Relaxed surfaces of Cs2Mg3S4 (Ibam)

Miller indices refer to the conventional cell with roughly a = 6.0 Å, b = 11.5 Å, c = 14.2 Å. A slab's termination, or an adsorbate's site, needn't be the most stable one. Unless it was free, the lattice is the bulk crystal's, which may come from another functional.

A (001) slab (8 Cs, 12 Mg and 16 S atoms), relaxed in r2SCAN+rVV10:
36
Lattice="6.059 0 0 0 11.5217 0 0 0 30.5826" pbc="T T F"
Cs 1.247 1.236 8.622
Cs 1.783 6.997 8.622
S 4.338 1.58 10.349
S 4.751 7.341 10.349
S 1.246 4.187 10.376
S 1.783 9.948 10.376
Mg 3.017 3.196 11.686
Mg 5.98 5.752 11.731
Mg 0.013 8.957 11.686
Mg 3.109 11.513 11.731
Mg 6.01 2.617 11.786
Mg 3.078 8.378 11.786
S 1.714 1.54 13.059
S 4.691 4.216 13.138
S 1.315 7.301 13.059
S 4.397 9.977 13.138
Cs 4.631 1.37 15.324
Cs 1.601 4.39 15.258
Cs 4.458 7.131 15.324
Cs 1.428 10.151 15.258
S 1.662 1.545 17.444
S 1.368 7.306 17.444
S 4.744 4.221 17.523
S 4.345 9.982 17.523
Mg 2.981 3.143 18.796
Mg 0.049 8.904 18.796
Mg 2.95 0.009 18.852
Mg 6.046 2.565 18.896
Mg 0.079 5.77 18.852
Mg 3.042 8.326 18.896
S 4.276 1.574 20.206
S 1.308 4.181 20.233
S 4.813 7.334 20.206
S 1.721 9.942 20.233
Cs 4.276 4.525 21.961
Cs 4.812 10.286 21.961

A (001) slab (8 Cs, 12 Mg and 16 S atoms), relaxed in r2SCAN+rVV10 with the first 14 atoms held:
36
Lattice="6.059 0 0 0 11.5217 0 0 0 28.4007" pbc="T T F"
Cs 4.646 1.365 13.109
Cs 1.617 4.396 13.109
Cs 4.442 7.126 13.109
Cs 1.413 10.157 13.109
S 1.714 1.554 15.291
S 4.743 4.207 15.291
S 1.316 7.315 15.291
S 4.345 9.967 15.291
Mg 3.029 0 16.66
Mg 0 2.594 16.66
Mg 3.029 3.166 16.66
Mg 0 5.761 16.66
Mg 3.029 8.355 16.66
Mg 0 8.927 16.66
S 4.49 1.475 8.595
S 1.461 4.286 8.595
S 4.598 7.236 8.595
S 1.569 10.047 8.595
Mg 3.029 0 9.75
Mg 0.184 2.582 9.716
Mg 3.214 3.179 9.716
Mg 0 5.761 9.75
Mg 2.845 8.343 9.716
Mg 5.875 8.94 9.716
S 1.804 1.571 11.24
S 4.833 4.19 11.24
S 1.226 7.331 11.24
S 4.255 9.951 11.24
S 4.353 1.552 18.132
S 1.324 4.209 18.132
S 4.735 7.313 18.132
S 1.706 9.97 18.132
Cs 1.421 1.369 20.025
Cs 4.451 4.392 20.025
Cs 1.608 7.13 20.025
Cs 4.638 10.153 20.025
